Relaxed structures from a DFT study of these cases:
- cleavage on the (100) plane of C (Fd-3m)
- the (100) surface of C (Fd-3m); cut between atomic planes 0.89 Å apart

They can include metastable forms, forms that only their symmetry keeps from distorting, and reference structures, such as a clean host or a free molecule. Many lattices were held, and may come from another functional. Learned potentials proposed many of the starting structures, and made any amorphous part.

A slab (22 C atoms), relaxed in r2SCAN with the first 6 atoms held:
22
Lattice="2.5162 0 0 0 2.5162 0 0 0 31.2" pbc="T T F"
C 1.258 1.258 13.367
C 0 1.258 14.256
C 0 0 15.146
C 1.258 0 16.036
C 1.258 1.258 16.925
C 0 1.258 17.815
C 1.258 1.258 6.326
C 0 1.258 7.114
C 0 0 8.037
C 1.258 0 8.916
C 1.258 1.258 9.809
C 0 1.258 10.698
C 0 0 11.588
C 1.258 0 12.477
C 0 0 18.704
C 1.258 0 19.594
C 1.258 1.258 20.484
C 0 1.258 21.372
C 0 0 22.265
C 1.258 0 23.145
C 1.258 1.258 24.068
C 0 1.258 24.856

A slab (22 C atoms, net moment 1.3 μB), relaxed in r2SCAN with the first 6 atoms held:
22
Lattice="2.5162 0 0 0 2.5162 0 0 0 31.2" pbc="T T F"
C 1.258 1.258 13.367
C 0 1.258 14.256
C 0 0 15.146
C 1.258 0 16.036
C 1.258 1.258 16.925
C 0 1.258 17.815
C 1.258 1.258 6.333
C 0 1.258 7.102
C 0 0 8.035
C 1.258 0 8.914
C 1.258 1.258 9.808
C 0 1.258 10.697
C 0 0 11.587
C 1.258 0 12.477
C 0 0 18.705
C 1.258 0 19.594
C 1.258 1.258 20.485
C 0 1.258 21.373
C 0 0 22.267
C 1.258 0 23.147
C 1.258 1.258 24.08
C 0 1.258 24.848

A slab (44 C atoms, net moment 2 μB), relaxed in r2SCAN with the first 12 atoms held:
44
Lattice="2.5162 0 0 0 5.0324 0 0 0 31.2" pbc="T T F"
C 1.258 1.258 13.367
C 1.258 3.774 13.367
C 0 1.258 14.256
C 0 3.774 14.256
C 0 0 15.146
C 0 2.516 15.146
C 1.258 0 16.036
C 1.258 2.516 16.036
C 1.258 1.258 16.925
C 1.258 3.774 16.925
C 0 1.258 17.815
C 0 3.774 17.815
C 1.258 1.258 6.329
C 1.258 3.774 6.329
C 0 1.258 7.106
C 0 3.774 7.106
C 0 0 8.035
C 0 2.516 8.035
C 1.258 0 8.914
C 1.258 2.516 8.914
C 1.258 1.258 9.808
C 1.258 3.774 9.808
C 0 1.258 10.697
C 0 3.774 10.697
C 0 0 11.587
C 0 2.516 11.587
C 1.258 0 12.477
C 1.258 2.516 12.477
C 0 0 18.705
C 0 2.516 18.705
C 1.258 0 19.594
C 1.258 2.516 19.594
C 1.258 1.258 20.485
C 1.258 3.774 20.485
C 0 1.258 21.373
C 0 3.774 21.373
C 0 0 22.268
C 0 2.516 22.268
C 1.258 0 23.147
C 1.258 2.516 23.147
C 1.258 1.258 24.076
C 1.258 3.774 24.076
C 0 1.258 24.853
C 0 3.774 24.853

A slab (88 C atoms, net moment 3.7 μB), relaxed in r2SCAN with the first 24 atoms held:
88
Lattice="5.0324 0 0 0 5.0324 0 0 0 31.2" pbc="T T F"
C 1.258 1.258 13.367
C 3.774 1.258 13.367
C 1.258 3.774 13.367
C 3.774 3.774 13.367
C 0 1.258 14.256
C 2.516 1.258 14.256
C 0 3.774 14.256
C 2.516 3.774 14.256
C 0 0 15.146
C 2.516 0 15.146
C 0 2.516 15.146
C 2.516 2.516 15.146
C 1.258 0 16.036
C 3.774 0 16.036
C 1.258 2.516 16.036
C 3.774 2.516 16.036
C 1.258 1.258 16.925
C 3.774 1.258 16.925
C 1.258 3.774 16.925
C 3.774 3.774 16.925
C 0 1.258 17.815
C 2.516 1.258 17.815
C 0 3.774 17.815
C 2.516 3.774 17.815
C 1.258 1.258 6.329
C 3.774 1.258 6.329
C 1.258 3.774 6.329
C 3.774 3.774 6.329
C 0 1.258 7.106
C 2.516 1.258 7.106
C 0 3.774 7.106
C 2.516 3.774 7.106
C 0 0 8.035
C 2.516 0 8.035
C 0 2.516 8.035
C 2.516 2.516 8.035
C 1.258 0 8.914
C 3.774 0 8.914
C 1.258 2.516 8.914
C 3.774 2.516 8.914
C 1.258 1.258 9.808
C 3.774 1.258 9.808
C 1.258 3.774 9.808
C 3.774 3.774 9.808
C 0 1.258 10.697
C 2.516 1.258 10.697
C 0 3.774 10.697
C 2.516 3.774 10.697
C 0 0 11.587
C 2.516 0 11.587
C 0 2.516 11.587
C 2.516 2.516 11.587
C 1.258 0 12.477
C 3.774 0 12.477
C 1.258 2.516 12.477
C 3.774 2.516 12.477
C 0 0 18.705
C 2.516 0 18.705
C 0 2.516 18.705
C 2.516 2.516 18.705
C 1.258 0 19.594
C 3.774 0 19.594
C 1.258 2.516 19.594
C 3.774 2.516 19.594
C 1.258 1.258 20.485
C 3.774 1.258 20.485
C 1.258 3.774 20.485
C 3.774 3.774 20.485
C 0 1.258 21.373
C 2.516 1.258 21.373
C 0 3.774 21.373
C 2.516 3.774 21.373
C 0 0 22.268
C 2.516 0 22.268
C 0 2.516 22.268
C 2.516 2.516 22.268
C 1.258 0 23.147
C 3.774 0 23.147
C 1.258 2.516 23.147
C 3.774 2.516 23.147
C 1.258 1.258 24.075
C 3.774 1.258 24.075
C 1.258 3.774 24.075
C 3.774 3.774 24.075
C 0 1.258 24.853
C 2.516 1.258 24.853
C 0 3.774 24.853
C 2.516 3.774 24.853

A slab (88 C atoms), relaxed in r2SCAN with the first 24 atoms held:
88
Lattice="5.0324 0 0 0 5.0324 0 0 0 33" pbc="T T F"
C 1.258 1.258 14.257
C 3.774 1.258 14.257
C 1.258 3.774 14.257
C 3.774 3.774 14.257
C 0 1.258 15.146
C 2.516 1.258 15.146
C 0 3.774 15.146
C 2.516 3.774 15.146
C 0 0 16.036
C 2.516 0 16.036
C 0 2.516 16.036
C 2.516 2.516 16.036
C 1.258 0 16.925
C 3.774 0 16.925
C 1.258 2.516 16.925
C 3.774 2.516 16.925
C 1.258 1.258 17.815
C 3.774 1.258 17.815
C 1.258 3.774 17.815
C 3.774 3.774 17.815
C 0 1.258 18.705
C 2.516 1.258 18.705
C 0 3.774 18.705
C 2.516 3.774 18.705
C 3.228 0.733 7.002
C 4.32 1.783 7.002
C 4.32 3.249 7.002
C 3.228 4.299 7.002
C 2.15 1.211 8.038
C 0.366 1.305 8.038
C 0.366 3.727 8.038
C 2.15 3.821 8.038
C 0.046 0 8.854
C 2.47 2.516 8.854
C 2.366 0 8.966
C 0.15 2.516 8.965
C 3.748 0 9.727
C 3.8 2.516 9.727
C 1.213 0 9.887
C 1.303 2.516 9.887
C 3.774 1.258 10.647
C 3.774 3.774 10.647
C 1.258 1.258 10.744
C 1.258 3.774 10.744
C 2.528 1.254 11.587
C 5.02 1.263 11.588
C 2.528 3.779 11.587
C 5.02 3.77 11.588
C 2.533 0 12.479
C 5.023 0 12.475
C 2.525 2.516 12.475
C 5.015 2.516 12.479
C 1.26 0 13.362
C 3.777 0 13.372
C 1.256 2.516 13.362
C 3.771 2.516 13.372
C 2.514 0 19.599
C 5.03 0 19.59
C 0.003 2.516 19.59
C 2.518 2.516 19.599
C 1.241 0 20.483
C 3.784 0 20.486
C 1.249 2.516 20.486
C 3.791 2.516 20.482
C 1.246 1.254 21.374
C 3.787 1.263 21.374
C 1.246 3.779 21.374
C 3.787 3.77 21.374
C 2.517 1.258 22.217
C 2.517 3.774 22.217
C 0 1.258 22.314
C 0 3.774 22.314
C 2.562 0 23.075
C 2.472 2.516 23.075
C 0.026 0 23.235
C 5.007 2.516 23.235
C 1.408 0 23.996
C 3.625 2.516 23.996
C 3.729 0 24.107
C 1.304 2.516 24.107
C 1.625 1.211 24.923
C 3.408 1.305 24.924
C 3.408 3.727 24.924
C 1.625 3.821 24.923
C 0.547 0.733 25.959
C 4.486 1.783 25.96
C 4.486 3.249 25.96
C 0.547 4.299 25.959

A slab (44 C atoms), relaxed in r2SCAN with the first 12 atoms held:
44
Lattice="2.5162 0 0 0 5.0324 0 0 0 31.2" pbc="T T F"
C 1.258 1.258 13.367
C 1.258 3.774 13.367
C 0 1.258 14.257
C 0 3.774 14.257
C 0 0 15.146
C 0 2.516 15.146
C 1.258 0 16.036
C 1.258 2.516 16.036
C 1.258 1.258 16.925
C 1.258 3.774 16.925
C 0 1.258 17.815
C 0 3.774 17.815
C 1.258 0.687 6.415
C 1.258 4.345 6.415
C 0 1.165 7.092
C 0 3.867 7.092
C 0 2.516 7.89
C 0 0 8.157
C 1.258 2.516 8.834
C 1.258 0 8.993
C 1.258 1.281 9.808
C 1.258 3.752 9.808
C 0 1.281 10.697
C 0 3.752 10.697
C 0 0 11.576
C 0 2.516 11.598
C 1.258 0 12.47
C 1.258 2.516 12.484
C 0 0 18.711
C 0 2.516 18.698
C 1.258 0 19.605
C 1.258 2.516 19.583
C 1.258 1.281 20.485
C 1.258 3.752 20.485
C 0 1.281 21.374
C 0 3.752 21.374
C 0 0 22.189
C 0 2.516 22.348
C 1.258 0 23.025
C 1.258 2.516 23.292
C 1.258 1.165 24.09
C 1.258 3.867 24.09
C 0 0.687 24.767
C 0 4.345 24.767
